Relaxed surfaces of In2MgO4 (P4122)

Miller indices refer to the conventional cell with roughly a = 6.3 Å, c = 8.8 Å. A slab's termination, or an adsorbate's site, needn't be the most stable one. Unless it was free, the lattice is the bulk crystal's, which may come from another functional.

A (001) slab (32 In, 16 Mg and 64 O atoms), relaxed in r2SCAN:
112
Lattice="8.8787 0 0 0 8.8787 0 0 0 32.1024" pbc="T T F"
In 5.173 7.424 8.028
O 5.373 0.838 8.089
O 3.474 3.075 8.218
O 0.91 5.63 8.174
O 7.609 7.551 8.152
In 5.519 3.181 8.31
O 5.672 5.455 8.256
In 1.025 7.673 8.32
O 3.215 7.87 8.301
O 1.228 0.836 8.362
Mg 3.271 1.069 8.383
O 7.507 3.419 8.423
Mg 7.799 5.415 8.387
In 2.224 4.416 9.218
In 6.931 0.227 9.344
O 5.467 7.719 10.306
O 3.301 0.973 10.43
O 7.701 5.441 10.435
In 1.18 1.198 10.455
O 5.632 3.369 10.5
Mg 7.829 3.395 10.458
In 5.581 5.531 10.505
O 3.402 5.668 10.499
O 1.19 7.832 10.495
Mg 3.308 7.8 10.495
O 1.055 3.337 10.576
O 7.907 1.339 10.653
In 8.858 6.621 11.646
In 4.413 2.179 11.658
O 7.87 3.314 12.606
O 3.446 7.727 12.563
O 1.04 1.254 12.663
Mg 1.061 3.394 12.694
In 3.261 5.591 12.688
O 5.458 5.708 12.656
Mg 5.498 7.821 12.722
In 7.737 1.188 12.783
O 3.188 3.418 12.789
O 7.608 7.866 12.766
O 5.596 0.99 12.853
O 1.144 5.454 12.869
In 6.666 4.449 13.823
In 2.242 8.874 13.804
O 1.14 3.417 14.817
O 5.579 7.856 14.813
Mg 5.486 1.045 14.946
O 7.634 1.018 14.927
Mg 1.056 5.486 14.942
O 3.196 5.465 14.875
In 7.709 7.71 14.948
O 5.46 3.195 14.979
In 3.267 3.277 14.951
O 1.024 7.641 14.977
O 3.418 1.137 15.063
O 7.859 5.584 15.066
In 4.424 6.673 16.038
In 0.015 2.234 16.064
O 5.459 1.144 17.036
O 1.022 5.576 17.04
O 3.415 3.202 17.126
O 7.858 7.634 17.123
O 1.244 1.026 17.228
Mg 3.383 1.047 17.16
In 5.609 3.27 17.154
O 5.684 5.458 17.176
Mg 7.832 5.484 17.157
In 1.173 7.717 17.151
O 7.739 3.416 17.289
O 3.3 7.856 17.286
In 6.652 0.01 18.279
In 2.197 4.435 18.298
O 3.296 1.015 19.233
O 7.722 5.43 19.249
O 5.71 3.427 19.336
In 5.581 5.628 19.32
O 1.251 7.857 19.313
In 1.179 1.152 19.414
O 7.86 1.269 19.446
Mg 7.82 3.381 19.38
O 3.399 5.693 19.439
Mg 3.379 7.833 19.408
O 0.993 3.288 19.539
O 5.448 7.753 19.497
In 0.027 6.618 20.444
In 4.46 2.182 20.456
O 5.411 5.779 21.449
O 3.385 7.776 21.526
In 7.737 1.092 21.598
O 1.037 1.229 21.603
Mg 1.131 3.361 21.608
O 3.249 3.393 21.607
In 3.259 5.637 21.648
Mg 5.489 7.835 21.644
O 7.686 7.808 21.602
O 5.617 1.001 21.667
O 1.138 5.412 21.672
O 7.851 3.28 21.797
In 6.387 4.666 22.758
In 2.215 8.855 22.884
Mg 5.519 0.975 23.715
O 3.211 5.276 23.74
Mg 1.169 5.508 23.72
O 5.811 7.858 23.679
O 7.646 1.016 23.846
In 3.414 3.234 23.782
O 1.224 3.431 23.801
In 7.799 7.62 23.793
O 3.529 1.19 23.928
O 0.965 7.514 23.884
O 5.709 3.112 23.951
O 7.945 5.278 24.013
In 8.145 2.985 24.074

A (001) slab (16 In, 8 Mg and 32 O atoms), relaxed in r2SCAN with the first 28 atoms held:
56
Lattice="6.2782 0 0 0 6.2782 0 0 0 31.12" pbc="T T F"
In 1.579 4.7 11.611
O 3.225 1.611 12.593
In 4.63 0 12.721
O 6.123 1.603 12.672
Mg 4.628 3.139 12.721
O 3.225 4.667 12.849
O 6.123 4.675 12.769
In 1.579 1.579 13.831
O 4.667 3.225 14.813
In 0 4.63 14.941
Mg 3.139 4.628 14.941
O 4.675 6.123 14.893
O 1.603 6.123 14.989
O 1.611 3.225 15.069
In 4.7 1.579 16.051
O 3.053 4.667 17.034
O 0.155 4.675 17.113
In 1.648 0 17.161
O 0.155 1.603 17.21
Mg 1.651 3.139 17.161
O 3.053 1.611 17.289
In 4.7 4.7 18.272
O 1.603 0.155 19.333
O 1.611 3.053 19.254
O 4.675 0.155 19.43
In 0 1.648 19.382
Mg 3.139 1.651 19.382
O 4.667 3.053 19.509
In 4.696 2.065 7.213
O 3.027 4.625 8.141
O 0.193 4.637 8.197
O 0.209 1.587 8.284
O 2.959 1.587 8.316
In 1.621 6.191 8.324
Mg 1.617 3.182 8.406
In 4.729 4.746 9.325
O 1.614 3.03 10.41
O 1.602 0.155 10.459
O 4.666 0.171 10.525
Mg 3.136 1.642 10.511
In 6.271 1.643 10.51
O 4.664 3.057 10.557
In 1.57 4.701 20.471
O 3.228 1.617 21.528
In 4.635 0.012 21.633
O 6.123 1.607 21.578
Mg 4.636 3.163 21.6
O 3.23 4.675 21.643
O 6.12 4.684 21.581
In 1.57 1.537 22.814
O 4.669 3.477 23.7
In 0.111 4.64 23.747
Mg 3.041 4.639 23.691
O 4.669 5.83 23.793
O 1.623 3.261 23.917
O 1.62 6.049 23.853

A (110) slab (24 In, 12 Mg and 48 O atoms), relaxed in r2SCAN:
84
Lattice="8.8787 0 0 0 8.8812 0 0 0 27.6581" pbc="T T F"
In 2.97 1.792 8.024
O 5.116 2.016 8.003
O 7.632 0.204 8.191
O 3.102 4.305 8.171
O 1.179 6.443 8.212
Mg 7.891 2.157 8.328
O 1.041 2.317 8.259
O 7.9 4.103 8.345
Mg 0.998 4.444 8.342
O 3.385 8.695 8.314
In 3.239 6.509 8.384
O 5.297 6.699 8.446
In 5.592 8.767 8.38
In 8.871 7.777 9.231
In 4.659 3.576 9.336
O 3.278 2.102 10.323
O 7.808 2.241 10.404
O 1.028 4.365 10.439
In 7.729 4.506 10.361
O 1.217 0.055 10.548
In 1.097 2.223 10.504
O 3.387 6.755 10.523
O 5.408 8.763 10.508
Mg 5.483 6.693 10.551
O 7.651 6.674 10.557
Mg 3.352 8.812 10.557
O 5.627 4.641 10.684
In 6.619 1.087 11.64
In 2.222 5.533 11.664
O 3.284 0.147 12.607
Mg 3.397 2.221 12.644
O 7.657 4.501 12.608
O 1.265 2.167 12.653
Mg 5.516 4.448 12.701
O 5.586 6.555 12.651
O 5.441 2.349 12.755
O 3.43 4.287 12.762
In 7.72 6.663 12.75
In 1.153 8.863 12.758
O 1.019 6.708 12.878
O 7.854 8.831 12.864
In 0.003 3.357 13.841
In 4.437 7.798 13.817
O 3.42 2.267 14.781
O 5.464 4.391 14.794
In 5.598 2.222 14.908
In 3.286 4.423 14.9
O 7.877 6.789 14.903
O 1.009 8.727 14.897
Mg 7.802 0.007 14.957
O 7.732 2.114 15.007
O 3.175 6.608 15.006
Mg 1.042 6.662 15.014
O 5.661 0.061 15.05
O 1.155 4.588 15.051
In 2.218 1.092 15.994
In 6.699 5.528 16.018
O 7.691 0.2 16.974
O 5.667 2.234 17.101
O 1.052 2.315 17.135
Mg 7.835 2.252 17.108
O 7.91 4.322 17.15
Mg 1.087 4.371 17.101
O 3.222 4.495 17.11
In 3.342 6.664 17.154
O 3.411 8.805 17.219
In 5.589 0.065 17.297
O 1.161 6.543 17.335
O 5.51 6.682 17.254
In 8.659 8.017 18.322
In 4.447 3.336 18.427
O 8.021 2.259 19.212
Mg 3.442 0.004 19.317
In 1.201 2.068 19.274
O 1.054 4.254 19.344
In 7.726 4.326 19.278
Mg 5.427 6.598 19.33
O 5.418 8.544 19.313
O 3.261 2.002 19.446
O 3.399 6.757 19.399
O 5.687 4.645 19.468
O 1.337 8.745 19.487
In 1.47 6.232 19.634
O 8.202 6.457 19.656

A (210) slab (32 In, 16 Mg and 64 O atoms), relaxed in r2SCAN:
112
Lattice="8.8812 0 0 0 14.0385 0 0 0 25.5737" pbc="T T F"
O 8.626 12.293 7.06
O 4.8 12.206 7.28
Mg 6.704 12.365 7.464
O 2.142 7.025 7.644
O 6.704 0.298 7.773
In 4.416 0.024 8.001
O 2.217 0.191 8.008
In 0.204 7.097 7.981
O 7.053 7.096 7.955
Mg 0.075 14.034 7.952
In 0.717 10.963 8.165
O 4.429 2.197 8.375
O 8.819 9.147 8.629
O 4.577 9.271 8.597
O 0.023 1.896 8.667
In 2.168 2.139 8.665
In 6.612 9.041 8.676
In 6.722 2.085 8.754
Mg 4.419 11.234 9.031
O 2.317 4.129 9.12
In 3.337 7.737 9.145
O 6.729 11.167 9.091
O 6.513 4.099 9.334
In 4.397 4.213 9.31
O 2.332 11.312 9.302
O 4.615 6.22 9.895
Mg 6.742 6.282 9.889
O 4.255 13.173 9.917
O 0.169 13.32 9.893
O 8.824 6.398 9.987
Mg 2.241 13.297 9.99
O 6.855 8.291 10.643
O 2.2 1.301 10.665
In 1.141 4.904 10.675
O 2.128 8.421 10.732
In 7.764 11.91 10.739
In 0.064 1.289 10.823
O 6.829 1.536 10.83
Mg 0.033 8.368 10.756
O 4.444 10.677 11.246
In 2.281 10.472 11.296
O 4.508 3.66 11.392
O 0.033 3.385 11.54
In 6.719 3.562 11.534
O 0.095 10.372 11.454
O 6.588 5.626 11.893
Mg 4.501 5.717 11.976
In 5.6 9.145 12.025
O 2.302 12.57 11.963
In 4.503 12.737 11.956
O 2.417 5.691 12.084
In 3.391 2.092 12.178
O 6.658 12.765 12.23
O 4.358 7.644 12.706
Mg 2.264 7.671 12.683
O 0.199 7.79 12.709
O 4.64 0.634 12.865
Mg 6.704 0.752 12.891
O 8.798 0.779 12.868
O 2.218 9.696 13.343
In 7.832 6.331 13.395
O 6.858 2.732 13.49
In 1.159 13.317 13.548
Mg 0.06 2.706 13.598
In 0.062 9.725 13.618
O 6.742 9.891 13.611
O 2.147 2.797 13.68
In 2.278 4.862 14.04
O 4.474 5.038 14.034
O 4.536 12.089 14.119
O 0.068 4.763 14.182
O 0.003 11.785 14.328
In 6.722 11.99 14.278
O 2.388 6.887 14.743
O 6.568 0.002 14.842
Mg 4.474 0.056 14.818
In 4.505 7.134 14.751
In 3.324 10.552 14.835
O 2.414 0.133 14.931
In 5.581 3.519 14.898
O 6.64 7.122 14.909
O 4.383 2.025 15.587
Mg 6.681 9.164 15.584
Mg 2.302 2.141 15.685
O 0.174 2.203 15.679
O 4.61 9.141 15.68
O 8.695 9.289 15.657
O 2.072 4.324 16.239
In 8.837 4.21 16.264
O 6.773 11.15 16.272
In 7.777 0.687 16.429
O 6.758 4.294 16.454
Mg 8.86 11.228 16.543
O 2.289 11.295 16.483
In 2.281 6.338 16.82
In 6.609 6.284 16.909
O 4.463 6.527 16.907
O 4.378 13.315 16.945
In 2.171 13.42 16.898
O 0.137 13.191 16.976
O 8.869 6.227 17.199
In 5.157 11.498 17.409
O 2.613 1.327 17.618
In 4.644 1.326 17.593
O 6.657 8.232 17.566
Mg 4.516 8.428 17.622
In 8.856 8.399 17.573
O 2.263 8.126 17.801
O 6.583 1.398 17.93
Mg 2.264 10.097 18.11
O 0.359 10.256 18.293
O 4.186 10.169 18.514

A (211) slab (32 In, 16 Mg and 64 O atoms), relaxed in r2SCAN with the first 43 atoms held:
112
Lattice="10.8762 0 0 -3.6281 12.0227 0 0 0 24.9122" pbc="T T F"
O 2.847 4.929 10.542
O 0.925 10.963 10.609
In 1.808 1.364 10.794
In 0.005 7.378 10.77
Mg 3.625 6.788 11.048
Mg 4.579 3.881 11.082
In -2.675 9.891 11.083
In 5.439 0.86 11.184
Mg -0.953 3.768 11.151
In 2.673 9.781 11.15
In 7.245 6.273 11.447
In 9.07 0.284 11.455
O 6.265 2.778 11.656
O 5.284 5.719 11.749
O 4.472 8.662 11.653
O 0.779 2.811 11.839
O -0.05 5.588 11.838
O -0.927 8.871 11.89
O -1.759 11.647 11.897
O 3.495 11.682 11.866
In 1.813 4.603 12.388
Mg -0.001 10.698 12.524
O 3.676 3.666 13.015
O 2.778 6.475 12.992
O 4.614 0.409 13.107
O 9.218 3.527 13.091
O 1.757 9.707 13.084
O 7.379 9.665 13.101
O 10.099 0.557 13.219
O 8.177 6.591 13.286
In 7.257 3.006 13.447
In 5.432 9.014 13.471
Mg 0.001 2.416 13.725
In -0.951 5.409 13.827
In 4.578 5.519 13.76
Mg 2.671 11.419 13.828
Mg -2.673 11.532 13.759
In -1.813 8.511 13.861
In 3.621 1.901 14.124
In 1.818 7.934 14.132
O 0.848 4.29 14.33
O -0.987 10.429 14.333
O 1.66 1.346 14.426
Mg 0.23 7.495 7.528
O 3.7 4.008 7.617
O 4.833 0.246 7.663
O 1.785 6.485 7.699
O 1.021 9.162 7.754
O 9.059 0.205 7.888
O 7.225 6.314 7.893
O 8.314 3.267 8.004
O 6.591 9.365 7.969
In 5.302 5.565 8.216
In 3.433 11.833 8.188
In 4.682 2.265 8.401
In 9.912 2.058 8.524
In 8.89 5.156 8.506
Mg 2.613 8.142 8.505
Mg 7.979 8.134 8.511
Mg 7.14 11.18 8.497
In 1.968 4.699 8.639
In 0.107 10.733 8.66
O -1.093 7.102 8.872
O 0.775 0.973 8.997
O -0.02 4.074 8.982
O -1.857 10.125 9.035
O 4.337 7.176 9.105
O 3.499 9.944 9.113
O 6.455 1.344 9.384
O 5.667 3.941 9.371
In 5.411 8.996 9.598
Mg 7.356 3.04 9.912
O 3.739 2.001 10.342
O 7.295 8.048 10.428
O 6.387 10.81 10.413
O 9.078 2.084 10.506
O 8.312 4.801 10.518
O 1.949 7.886 10.452
O 7.167 1.181 14.439
O 6.332 4.531 14.514
O 4.36 10.41 14.498
O -0.111 7.328 14.618
O 5.461 7.287 14.584
In 9.034 0.202 15.042
Mg 7.225 6.269 15.261
O 10.015 1.978 15.552
O 7.294 11.307 15.731
O 9.073 5.348 15.845
O 8.188 8.04 15.821
O 3.614 5.262 15.916
O 4.7 2.272 15.957
O 2.872 8.235 16
O 1.872 11.128 15.989
In 1.631 4.71 16.248
In -0.202 10.875 16.211
Mg 4.656 7.143 16.43
Mg 3.735 10.133 16.375
In 6.404 1.086 16.456
In 0.968 1.267 16.474
In 5.568 4.116 16.506
Mg -1.032 7.107 16.478
In 6.943 9.487 16.546
In 9.285 3.481 16.735
O 4.393 11.919 16.907
O 6.141 5.987 16.969
O 7.299 2.954 17.111
O 5.149 8.943 17.168
O -0.329 8.996 17.242
O 2.448 0.216 17.328
O 0.561 3.259 17.301
O 0.661 6.252 17.302
In 1.428 8.099 17.389

A (110) slab (48 In, 24 Mg and 96 O atoms), relaxed in r2SCAN:
168
Lattice="8.8812 0 0 0 17.7574 0 0 0 27.6581" pbc="T T F"
O 8.785 1.085 8.076
O 6.749 7.793 8.076
O 8.774 9.964 8.07
O 6.761 16.672 8.075
O 2.124 3.119 8.184
O 4.534 5.758 8.184
O 2.125 11.998 8.183
O 4.534 14.638 8.185
O 4.488 0.861 8.327
O 6.868 3.311 8.336
O 8.671 5.567 8.334
O 2.169 8.019 8.324
O 4.486 9.744 8.325
O 6.866 12.194 8.335
O 8.674 14.444 8.336
O 2.172 16.893 8.327
In 6.642 1.096 8.41
Mg 2.307 1.15 8.36
In 0.092 3.325 8.387
In 6.566 5.552 8.387
Mg 4.362 7.728 8.358
In 0.015 7.784 8.408
Mg 2.324 10.031 8.355
In 6.638 9.98 8.409
In 0.092 12.201 8.386
In 6.567 14.434 8.387
Mg 4.343 16.605 8.359
In 0.019 16.658 8.411
In 3.329 4.439 9.271
In 3.329 13.318 9.271
O 2.268 1.039 10.408
O 4.392 7.84 10.406
O 2.269 9.921 10.404
O 4.39 16.716 10.407
In 4.393 1.198 10.51
O 6.523 1.333 10.528
O 8.765 3.44 10.495
O 6.775 5.438 10.494
O 0.135 7.545 10.524
In 2.266 7.68 10.504
In 4.393 10.079 10.512
O 6.523 10.215 10.527
O 8.765 12.318 10.494
O 6.775 14.318 10.495
O 0.136 16.422 10.529
In 2.266 16.558 10.513
O 4.534 3.342 10.557
Mg 6.652 3.404 10.587
Mg 0.007 5.475 10.585
O 2.124 5.536 10.555
O 4.534 12.223 10.559
Mg 6.652 12.284 10.587
Mg 0.008 14.352 10.588
O 2.125 14.414 10.559
In 1.102 2.248 11.643
In 5.556 6.631 11.642
In 1.104 11.127 11.642
In 5.556 15.509 11.643
O 6.52 3.299 12.632
O 0.139 5.58 12.63
O 6.521 12.179 12.632
O 0.139 14.457 12.633
In 6.67 1.16 12.713
O 4.484 1.256 12.666
Mg 4.428 3.411 12.668
Mg 2.231 5.469 12.667
O 2.175 7.622 12.661
In 8.871 7.719 12.709
In 6.671 10.04 12.712
O 4.485 10.136 12.666
Mg 4.429 12.29 12.67
Mg 2.231 14.346 12.671
O 2.174 16.5 12.668
In 8.87 16.596 12.714
O 8.826 1.012 12.838
O 2.346 3.412 12.795
O 4.312 5.467 12.794
O 6.714 7.867 12.836
O 8.828 9.892 12.836
O 2.347 12.29 12.797
O 4.314 14.346 12.798
O 6.713 16.744 12.839
In 7.771 4.44 13.798
In 7.77 13.319 13.802
In 3.33 0 13.86
In 3.329 8.878 13.856
O 4.386 3.427 14.82
O 2.273 5.453 14.819
O 4.387 12.305 14.822
O 2.273 14.33 14.823
O 6.786 1.027 14.863
In 2.229 3.279 14.945
In 4.429 5.601 14.944
O 8.754 7.851 14.86
O 6.787 9.907 14.862
In 2.231 12.156 14.946
In 4.43 14.478 14.949
O 8.753 16.73 14.864
Mg 8.868 1.029 14.99
O 2.079 1.141 15.026
O 0.044 3.183 14.992
O 6.615 5.697 14.99
O 4.58 7.739 15.025
Mg 6.672 7.851 14.987
Mg 8.869 9.906 14.988
O 2.08 10.018 15.026
O 0.045 12.06 14.992
O 6.615 14.574 14.997
O 4.58 16.617 15.028
Mg 6.672 16.728 14.991
In 5.543 2.192 16.015
In 1.115 6.688 16.015
In 5.544 11.07 16.016
In 1.116 15.566 16.016
Mg 2.211 1.035 17.071
O 0.094 1.097 17.101
O 2.083 3.106 17.13
In 8.833 3.241 17.149
In 6.707 5.639 17.146
O 4.577 5.775 17.129
Mg 4.448 7.845 17.07
O 6.566 7.783 17.099
Mg 2.211 9.912 17.071
O 0.094 9.974 17.1
O 2.082 11.982 17.131
In 8.833 12.118 17.146
O 4.576 14.652 17.134
Mg 4.448 16.722 17.073
O 6.565 16.661 17.103
O 4.325 0.999 17.163
O 2.335 7.879 17.163
O 4.325 9.879 17.164
In 6.707 14.517 17.154
O 2.334 16.759 17.164
O 6.708 3.4 17.25
O 8.831 5.481 17.251
O 6.71 12.276 17.254
O 8.832 14.357 17.252
In 7.77 0.001 18.387
In 7.77 8.879 18.387
In 2.202 3.343 19.248
In 4.46 5.539 19.247
In 2.198 12.217 19.25
O 2.427 1.128 19.322
In 4.533 1.115 19.271
Mg 6.747 3.289 19.298
O 0.048 3.578 19.331
O 6.612 5.303 19.331
Mg 8.783 5.592 19.299
In 2.126 7.763 19.271
O 4.233 7.753 19.322
O 2.426 10.003 19.323
In 4.533 9.996 19.272
Mg 6.764 12.166 19.303
O 0.046 12.453 19.333
O 6.61 14.178 19.334
In 4.455 14.413 19.25
Mg 8.802 14.469 19.3
In 2.125 16.645 19.271
O 4.231 16.63 19.324
O 6.565 1.321 19.474
O 0.093 7.559 19.473
O 6.565 10.199 19.475
O 0.094 16.438 19.474
O 4.345 3.355 19.582
O 2.32 5.525 19.583
O 4.333 12.232 19.588
O 2.309 14.403 19.582
